Relaxed structures from a DFT study of Re on Mo's site at the 1/2⟨111⟩ edge dislocation in Mo (Im-3m)

They can include metastable forms and reference structures, such as a clean host or a free molecule. Learned potentials proposed many of the starting structures, and made any amorphous part.

The defect in the dipole's cell (Mo608Re), relaxed in PBEsol with the first 428 atoms held:
609
Lattice="39.4671 0 0 0.48 30.9928 -2.5555 0 0 7.6665" pbc="T T T"
Mo 0.737 15.525 -1.279
Mo 19.166 15.548 -1.276
Mo 3.352 15.666 -1.283
Mo 16.553 15.688 -1.271
Mo 5.978 15.79 -1.285
Mo 13.926 15.808 -1.269
Mo 8.623 15.868 -1.281
Mo 11.278 15.875 -1.274
Mo 3.249 20.169 -1.292
Mo 16.651 20.191 -1.264
Mo 5.921 20.255 -1.288
Mo 8.605 20.305 -1.281
Mo 11.294 20.31 -1.274
Mo 13.979 20.27 -1.267
Mo 19.516 24.539 -1.283
Mo 39.84 24.508 -1.276
Mo 3.116 24.606 -1.279
Mo 16.776 24.633 -1.279
Mo 5.853 24.684 -1.278
Mo 8.585 24.732 -1.278
Mo 11.314 24.739 -1.277
Mo 14.043 24.704 -1.277
Mo 22.545 28.731 -1.287
Mo 36.798 28.696 -1.271
Mo 39.632 28.833 -1.274
Mo 19.711 28.874 -1.284
Mo 2.982 28.958 -1.275
Mo 16.897 29.002 -1.282
Mo 5.782 29.067 -1.276
Mo 8.563 29.141 -1.276
Mo 14.105 29.103 -1.283
Mo 11.332 29.156 -1.281
Mo 7.921 9.15 -0.061
Mo 0.536 0.027 -0.001
Mo 17.433 0.123 -0.001
Mo 3.369 0.162 -0.002
Mo 6.193 0.287 -0.003
Mo 14.602 0.259 -0.001
Mo 8.998 0.365 -0.001
Mo 11.792 0.355 -0.001
Mo 26 4.092 0.002
Mo 28.751 4.053 -0.001
Mo 31.499 4.063 -0.003
Mo 34.255 4.121 -0.004
Mo 23.237 4.174 0.003
Mo 37.024 4.211 -0.005
Mo 0.342 4.321 -0.009
Mo 20.457 4.281 0.006
Mo 3.151 4.448 -0.015
Mo 17.654 4.41 0.012
Mo 6.005 4.602 -0.018
Mo 14.806 4.567 0.015
Mo 11.882 4.737 0
Mo 8.942 4.756 -0.001
Mo 26.061 8.509 -0.007
Mo 28.769 8.474 -0.003
Mo 31.477 8.481 0.001
Mo 34.185 8.527 0.005
Mo 23.36 8.578 -0.009
Mo 36.887 8.604 0.007
Mo 20.668 8.673 -0.008
Mo 39.581 8.703 0.005
Mo 2.783 8.817 0
Mo 17.996 8.785 -0.003
Mo 15.368 8.926 0.015
Mo 5.402 8.957 -0.021
Mo 10.372 9.237 0.008
Mo 20.845 13.179 -0.012
Mo 39.395 13.207 0.009
Mo 2.541 13.349 0.006
Mo 18.233 13.32 -0.008
Mo 5.145 13.5 0.004
Mo 15.631 13.474 -0.004
Mo 7.76 13.626 0.002
Mo 13.021 13.609 -0.001
Mo 10.391 13.67 0
Mo 2.426 17.883 -0.013
Mo 18.353 17.864 0.012
Mo 5.066 17.995 -0.012
Mo 15.719 17.981 0.014
Mo 7.724 18.072 -0.007
Mo 10.396 18.096 0.002
Mo 13.065 18.064 0.01
Mo 2.286 22.367 -0.008
Mo 15.813 22.448 0.007
Mo 18.508 22.36 0.006
Mo 4.986 22.452 -0.007
Mo 7.693 22.509 -0.004
Mo 10.401 22.529 0.001
Mo 13.109 22.507 0.004
Mo 21.483 26.634 -0.013
Mo 38.8 26.642 0.008
Mo 2.124 26.756 0.004
Mo 18.688 26.756 -0.007
Mo 4.898 26.854 0.002
Mo 7.657 26.924 0.001
Mo 10.407 26.95 0
Mo 13.156 26.926 -0.003
Mo 15.914 26.857 -0.004
Mo 30.145 30.628 -0.002
Mo 27.348 30.669 -0.003
Mo 32.944 30.681 0
Mo 24.531 30.783 -0.001
Mo 35.763 30.797 -0.001
Mo 21.696 30.924 -0.001
Mo 38.594 30.931 -0.001
Mo 12.836 9.119 0.058
Mo 4.847 6.682 1.25
Mo 7.726 6.818 1.226
Mo 30.587 1.847 1.276
Mo 25.041 1.926 1.281
Mo 27.819 1.855 1.279
Mo 33.362 1.905 1.274
Mo 22.242 2.038 1.281
Mo 36.157 2.006 1.274
Mo 38.969 2.127 1.272
Mo 19.421 2.17 1.283
Mo 2.33 2.26 1.269
Mo 16.58 2.319 1.285
Mo 5.179 2.408 1.269
Mo 8.033 2.543 1.271
Mo 13.721 2.477 1.281
Mo 10.875 2.571 1.279
Mo 25.12 6.316 1.276
Mo 27.85 6.268 1.276
Mo 30.578 6.262 1.276
Mo 33.309 6.298 1.277
Mo 22.385 6.396 1.278
Mo 36.044 6.367 1.277
Mo 19.643 6.496 1.283
Mo 38.785 6.46 1.275
Mo 2.066 6.567 1.267
Mo 16.886 6.612 1.296
Mo 14.068 6.742 1.31
Mo 11.056 6.852 1.3
Mo 22.534 10.842 1.262
Mo 38.594 10.906 1.29
Mo 1.764 11.03 1.288
Mo 19.887 10.957 1.265
Mo 17.268 11.093 1.27
Mo 4.369 11.178 1.281
Mo 14.681 11.264 1.281
Mo 6.945 11.353 1.271
Mo 12.107 11.42 1.286
Mo 9.524 11.462 1.274
Mo 1.608 15.573 1.275
Mo 17.425 15.642 1.284
Mo 4.225 15.71 1.271
Mo 6.857 15.822 1.271
Mo 14.804 15.772 1.287
Mo 9.509 15.879 1.276
Mo 12.163 15.86 1.284
Mo 1.477 20.097 1.264
Mo 4.138 20.201 1.263
Mo 14.872 20.248 1.29
Mo 17.538 20.157 1.291
Mo 6.814 20.276 1.27
Mo 9.502 20.311 1.276
Mo 12.19 20.302 1.284
Mo 1.288 24.542 1.279
Mo 4.029 24.635 1.277
Mo 17.689 24.604 1.276
Mo 6.765 24.704 1.276
Mo 9.495 24.739 1.278
Mo 12.223 24.732 1.278
Mo 14.953 24.684 1.278
Mo 23.495 28.68 1.269
Mo 37.745 28.743 1.284
Mo 20.653 28.828 1.27
Mo 1.106 28.876 1.282
Mo 3.917 28.997 1.28
Mo 17.833 28.961 1.272
Mo 6.712 29.097 1.28
Mo 12.255 29.145 1.275
Mo 15.033 29.074 1.272
Mo 9.486 29.154 1.278
Mo 37.95 4.246 2.55
Mo 1.275 4.361 2.545
Mo 4.096 4.495 2.539
Mo 6.971 4.659 2.537
Mo 26.964 8.493 2.55
Mo 21.564 8.639 2.547
Mo 24.26 8.552 2.547
Mo 6.254 9.014 2.521
Mo 8.748 9.203 2.507
Mo 19.102 13.271 2.546
Mo 3.303 17.923 2.542
Mo 5.95 18.025 2.544
Mo 3.185 22.398 2.547
Mo 5.887 22.475 2.549
Mo 19.617 26.718 2.547
Mo 1.48 0.072 2.554
Mo 18.378 0.075 2.554
Mo 4.312 0.206 2.554
Mo 15.544 0.216 2.554
Mo 7.13 0.321 2.553
Mo 12.727 0.331 2.556
Mo 9.93 0.373 2.554
Mo 24.16 4.143 2.558
Mo 26.917 4.074 2.557
Mo 29.666 4.051 2.554
Mo 32.417 4.078 2.552
Mo 35.176 4.148 2.552
Mo 21.386 4.243 2.561
Mo 18.592 4.365 2.566
Mo 15.761 4.51 2.57
Mo 12.871 4.684 2.567
Mo 9.923 4.78 2.555
Mo 29.671 8.472 2.554
Mo 32.38 8.492 2.558
Mo 35.087 8.55 2.561
Mo 37.787 8.635 2.562
Mo 1.008 8.739 2.56
Mo 18.882 8.746 2.551
Mo 3.665 8.86 2.552
Mo 16.235 8.876 2.562
Mo 13.665 9.045 2.599
Mo 11.18 9.222 2.593
Mo 0.801 13.253 2.564
Mo 3.409 13.399 2.561
Mo 16.498 13.422 2.551
Mo 6.015 13.547 2.559
Mo 13.892 13.569 2.553
Mo 8.635 13.652 2.557
Mo 11.269 13.661 2.556
Mo 16.6 17.945 2.569
Mo 13.952 18.041 2.567
Mo 8.614 18.086 2.55
Mo 11.287 18.092 2.56
Mo 16.712 22.421 2.562
Mo 8.596 22.52 2.553
Mo 11.304 22.526 2.557
Mo 14.012 22.491 2.56
Mo 39.732 26.682 2.562
Mo 3.05 26.791 2.558
Mo 16.837 26.826 2.55
Mo 5.819 26.882 2.557
Mo 8.574 26.938 2.556
Mo 11.323 26.948 2.554
Mo 14.074 26.907 2.552
Mo 28.282 30.645 2.554
Mo 31.076 30.636 2.555
Mo 25.472 30.74 2.554
Mo 33.881 30.716 2.556
Mo 36.706 30.841 2.555
Mo 22.642 30.876 2.555
Mo 39.539 30.976 2.555
Mo 28.742 1.844 3.833
Mo 25.969 1.896 3.836
Mo 31.511 1.86 3.83
Mo 34.292 1.935 3.829
Mo 23.177 1.997 3.836
Mo 37.092 2.045 3.829
Mo 20.364 2.124 3.837
Mo 0.443 2.17 3.827
Mo 3.277 2.308 3.824
Mo 17.53 2.267 3.84
Mo 14.674 2.425 3.839
Mo 6.132 2.458 3.825
Mo 8.98 2.568 3.826
Mo 11.822 2.555 3.837
Mo 26.031 6.296 3.831
Mo 28.759 6.262 3.831
Mo 31.488 6.269 3.831
Mo 34.22 6.318 3.832
Mo 23.297 6.366 3.832
Mo 36.957 6.397 3.832
Mo 0.233 6.494 3.828
Mo 20.558 6.461 3.835
Mo 2.987 6.605 3.816
Mo 17.809 6.572 3.845
Mo 5.788 6.724 3.801
Mo 8.73 6.847 3.791
Mo 36.823 10.834 3.845
Mo 20.767 10.916 3.819
Mo 39.476 10.945 3.845
Mo 18.138 11.045 3.824
Mo 2.636 11.076 3.842
Mo 5.231 11.236 3.833
Mo 15.54 11.203 3.832
Mo 7.805 11.399 3.826
Mo 12.967 11.376 3.841
Mo 10.387 11.468 3.835
Mo 2.48 15.62 3.828
Mo 18.296 15.595 3.837
Mo 15.679 15.732 3.841
Mo 5.101 15.752 3.825
Mo 7.739 15.848 3.828
Mo 13.045 15.837 3.841
Mo 10.394 15.881 3.835
Mo 2.362 20.134 3.819
Mo 18.423 20.121 3.846
Mo 5.028 20.23 3.821
Mo 15.762 20.221 3.846
Mo 7.709 20.293 3.827
Mo 10.398 20.313 3.834
Mo 13.085 20.288 3.841
Mo 2.202 24.575 3.833
Mo 18.602 24.572 3.83
Mo 4.942 24.661 3.832
Mo 7.675 24.72 3.832
Mo 10.405 24.741 3.833
Mo 13.133 24.72 3.833
Mo 15.864 24.66 3.832
Mo 35.848 28.646 3.84
Mo 21.598 28.781 3.825
Mo 38.689 28.789 3.839
Mo 2.045 28.918 3.836
Mo 18.771 28.919 3.827
Mo 4.851 29.034 3.835
Mo 15.964 29.04 3.828
Mo 7.638 29.122 3.835
Mo 13.179 29.128 3.829
Mo 10.409 29.159 3.832
Mo 15.018 6.695 3.86
Mo 12.106 6.833 3.881
Mo 19.324 0.027 5.11
Mo 2.425 0.117 5.11
Mo 5.254 0.248 5.109
Mo 16.488 0.17 5.109
Mo 8.065 0.348 5.109
Mo 13.663 0.298 5.111
Mo 10.86 0.369 5.109
Mo 25.081 4.116 5.113
Mo 27.834 4.061 5.111
Mo 30.582 4.054 5.108
Mo 33.335 4.097 5.107
Mo 22.313 4.207 5.115
Mo 36.099 4.179 5.106
Mo 19.526 4.322 5.119
Mo 38.878 4.283 5.103
Mo 2.211 4.403 5.099
Mo 5.047 4.546 5.093
Mo 16.71 4.458 5.126
Mo 13.843 4.626 5.127
Mo 7.948 4.712 5.099
Mo 10.895 4.772 5.108
Mo 25.16 8.528 5.103
Mo 27.866 8.482 5.106
Mo 30.574 8.474 5.11
Mo 33.283 8.508 5.114
Mo 22.462 8.607 5.102
Mo 35.988 8.576 5.117
Mo 19.774 8.708 5.104
Mo 38.685 8.668 5.117
Mo 1.898 8.776 5.114
Mo 17.114 8.829 5.112
Mo 4.54 8.907 5.101
Mo 14.512 8.981 5.139
Mo 7.095 9.082 5.061
Mo 9.574 9.234 5.087
Mo 19.972 13.224 5.099
Mo 38.521 13.163 5.121
Mo 1.672 13.3 5.119
Mo 4.277 13.45 5.115
Mo 17.365 13.37 5.104
Mo 14.762 13.523 5.107
Mo 6.886 13.59 5.114
Mo 12.146 13.64 5.111
Mo 9.513 13.667 5.112
Mo 1.55 17.84 5.099
Mo 17.478 17.906 5.124
Mo 4.184 17.96 5.098
Mo 14.837 18.013 5.123
Mo 6.836 18.051 5.101
Mo 9.504 18.094 5.109
Mo 12.177 18.081 5.118
Mo 1.388 22.334 5.103
Mo 4.085 22.426 5.103
Mo 17.611 22.392 5.118
Mo 6.79 22.494 5.105
Mo 9.499 22.527 5.11
Mo 12.207 22.519 5.113
Mo 14.913 22.471 5.117
Mo 1.196 26.72 5.116
Mo 20.548 26.677 5.101
Mo 3.974 26.824 5.113
Mo 17.761 26.792 5.105
Mo 6.739 26.905 5.112
Mo 9.491 26.947 5.111
Mo 12.239 26.94 5.108
Mo 14.993 26.884 5.107
Mo 29.214 30.631 5.111
Mo 26.411 30.701 5.109
Mo 32.009 30.654 5.112
Mo 23.587 30.829 5.11
Mo 34.821 30.755 5.111
Mo 37.65 30.886 5.111
Mo 20.75 30.972 5.11
Mo 12.011 9.179 5.168
Mo 6.746 6.771 6.35
Mo 29.665 1.842 6.388
Mo 26.895 1.872 6.391
Mo 32.435 1.88 6.385
Mo 24.11 1.959 6.391
Mo 35.223 1.969 6.385
Mo 21.304 2.08 6.392
Mo 38.03 2.085 6.383
Mo 1.385 2.214 6.382
Mo 18.477 2.218 6.394
Mo 4.227 2.357 6.38
Mo 15.628 2.372 6.396
Mo 7.084 2.505 6.384
Mo 12.77 2.521 6.391
Mo 9.927 2.575 6.386
Mo 24.209 6.34 6.387
Mo 26.94 6.28 6.386
Mo 29.668 6.26 6.387
Mo 32.398 6.281 6.387
Mo 35.132 6.341 6.387
Mo 21.472 6.427 6.389
Mo 37.871 6.428 6.387
Mo 1.149 6.53 6.381
Mo 18.727 6.533 6.397
Mo 3.913 6.644 6.367
Mo 15.956 6.653 6.412
Mo 13.098 6.794 6.433
Mo 9.837 6.851 6.375
Mo 21.649 10.878 6.373
Mo 37.71 10.868 6.401
Mo 0.888 10.987 6.401
Mo 19.011 11 6.377
Mo 3.505 11.125 6.396
Mo 16.403 11.146 6.383
Mo 6.089 11.297 6.385
Mo 13.826 11.325 6.396
Mo 8.665 11.438 6.381
Mo 11.248 11.452 6.396
Re 29.685 19.527 -1.281
Mo 27.1 19.624 -1.292
Mo 32.271 19.604 -1.268
Mo 24.527 19.797 -1.281
Mo 34.845 19.768 -1.277
Mo 37.436 19.927 -1.288
Mo 21.934 19.953 -1.271
Mo 0.596 20.057 -1.292
Mo 19.305 20.083 -1.266
Mo 27.972 24.161 -1.325
Mo 25.057 24.304 -1.307
Mo 22.265 24.427 -1.293
Mo 37.086 24.398 -1.263
Mo 28.253 28.444 -1.283
Mo 31.095 28.433 -1.273
Mo 33.943 28.544 -1.273
Mo 25.401 28.573 -1.285
Mo 31.345 24.147 -1.238
Mo 34.286 24.278 -1.248
Mo 28.786 12.91 -0.006
Mo 31.458 12.917 0.003
Mo 26.12 12.959 -0.014
Mo 34.121 12.978 0.01
Mo 23.473 13.055 -0.015
Mo 36.768 13.08 0.011
Mo 28.802 17.34 -0.003
Mo 26.178 17.431 -0.002
Mo 31.433 17.356 -0.006
Mo 34.056 17.457 -0.005
Mo 23.573 17.577 0.002
Mo 36.663 17.603 -0.006
Mo 20.97 17.727 0.007
Mo 39.271 17.75 -0.01
Mo 28.886 21.773 -0.04
Mo 31.321 21.79 0.046
Mo 26.403 21.953 -0.049
Mo 33.815 21.989 0.034
Mo 23.835 22.123 -0.01
Mo 36.407 22.143 0.003
Mo 21.19 22.254 0.002
Mo 39.065 22.263 -0.006
Mo 30.153 26.22 -0.002
Mo 27.205 26.313 -0.013
Mo 33.103 26.342 0.016
Mo 24.314 26.488 -0.017
Mo 35.978 26.508 0.015
Mo 26.007 24.256 1.243
Mo 27.882 10.699 1.27
Mo 30.571 10.691 1.277
Mo 33.258 10.726 1.284
Mo 25.201 10.753 1.264
Mo 35.934 10.802 1.289
Mo 27.908 15.137 1.273
Mo 30.562 15.125 1.276
Mo 25.268 15.227 1.268
Mo 33.212 15.184 1.281
Mo 35.845 15.293 1.284
Mo 22.647 15.357 1.27
Mo 38.463 15.43 1.28
Mo 20.036 15.499 1.277
Mo 30.545 19.54 1.281
Mo 27.966 19.58 1.252
Mo 33.124 19.649 1.289
Mo 25.39 19.734 1.269
Mo 35.702 19.825 1.274
Mo 22.803 19.905 1.283
Mo 20.184 20.042 1.288
Mo 38.309 19.973 1.266
Mo 29.029 24.151 1.257
Mo 32.347 24.18 1.326
Mo 35.227 24.32 1.303
Mo 23.189 24.387 1.257
Mo 38.007 24.436 1.287
Mo 20.43 24.503 1.271
Mo 29.2 28.428 1.274
Mo 26.355 28.522 1.272
Mo 32.041 28.458 1.282
Mo 34.896 28.594 1.284
Mo 27.007 12.938 2.544
Mo 24.353 13.02 2.541
Mo 21.719 13.135 2.542
Mo 37.531 17.654 2.548
Mo 0.676 17.795 2.544
Mo 29.698 21.762 2.546
Mo 27.236 21.877 2.493
Mo 24.704 22.073 2.536
Mo 0.491 22.3 2.548
Mo 25.271 26.431 2.539
Mo 22.421 26.589 2.541
Mo 29.677 12.904 2.552
Mo 32.347 12.932 2.561
Mo 35.005 13.009 2.565
Mo 37.646 13.12 2.567
Mo 29.681 17.333 2.553
Mo 27.054 17.393 2.553
Mo 32.31 17.379 2.554
Mo 24.442 17.525 2.556
Mo 34.926 17.503 2.551
Mo 21.839 17.678 2.561
Mo 19.227 17.819 2.566
Mo 32.149 21.849 2.616
Mo 34.669 22.046 2.575
Mo 22.077 22.214 2.555
Mo 37.289 22.186 2.554
Mo 19.405 22.326 2.561
Mo 31.134 26.244 2.554
Mo 28.193 26.262 2.553
Mo 34.068 26.399 2.571
Mo 36.924 26.555 2.568
Mo 26.093 10.73 3.821
Mo 28.778 10.692 3.828
Mo 31.467 10.697 3.835
Mo 34.151 10.748 3.842
Mo 23.421 10.809 3.818
Mo 28.795 15.128 3.829
Mo 31.45 15.13 3.832
Mo 26.148 15.196 3.825
Mo 34.094 15.213 3.839
Mo 23.519 15.311 3.824
Mo 36.719 15.337 3.838
Mo 20.906 15.451 3.83
Mo 39.334 15.478 3.833
Mo 28.825 19.549 3.823
Mo 26.248 19.673 3.818
Mo 33.983 19.706 3.839
Mo 23.669 19.853 3.835
Mo 36.567 19.878 3.825
Mo 21.06 19.999 3.842
Mo 39.184 20.016 3.82
Mo 26.981 24.202 3.789
Mo 30.234 24.15 3.843
Mo 24.119 24.346 3.807
Mo 21.346 24.466 3.823
Mo 38.925 24.473 3.838
Mo 30.148 28.426 3.835
Mo 27.305 28.477 3.828
Mo 32.991 28.497 3.837
Mo 24.448 28.626 3.825
Mo 31.405 19.564 3.853
Mo 33.328 24.23 3.87
Mo 36.161 24.359 3.854
Mo 27.896 12.921 5.102
Mo 30.568 12.908 5.111
Mo 25.236 12.988 5.096
Mo 33.236 12.95 5.119
Mo 35.888 13.042 5.122
Mo 22.594 13.094 5.096
Mo 30.56 17.335 5.11
Mo 27.93 17.367 5.112
Mo 33.187 17.413 5.109
Mo 25.311 17.478 5.112
Mo 22.706 17.628 5.114
Mo 35.796 17.553 5.106
Mo 38.4 17.703 5.102
Mo 20.099 17.774 5.12
Mo 28.063 21.812 5.053
Mo 30.502 21.764 5.135
Mo 25.561 22.018 5.079
Mo 35.534 22.096 5.121
Mo 22.959 22.171 5.106
Mo 38.175 22.226 5.107
Mo 20.299 22.291 5.115
Mo 29.18 26.227 5.113
Mo 32.126 26.287 5.12
Mo 26.233 26.371 5.094
Mo 23.365 26.54 5.095
Mo 35.028 26.456 5.126
Mo 37.864 26.6 5.122
Mo 32.979 21.92 5.162
Mo 26.987 10.712 6.379
Mo 29.674 10.688 6.386
Mo 32.363 10.709 6.393
Mo 24.31 10.779 6.374
Mo 35.044 10.772 6.399
Mo 29.679 15.121 6.385
Mo 27.028 15.165 6.38
Mo 32.331 15.156 6.392
Mo 24.393 15.268 6.378
Mo 34.971 15.251 6.395
Mo 21.776 15.403 6.383
Mo 37.591 15.383 6.392
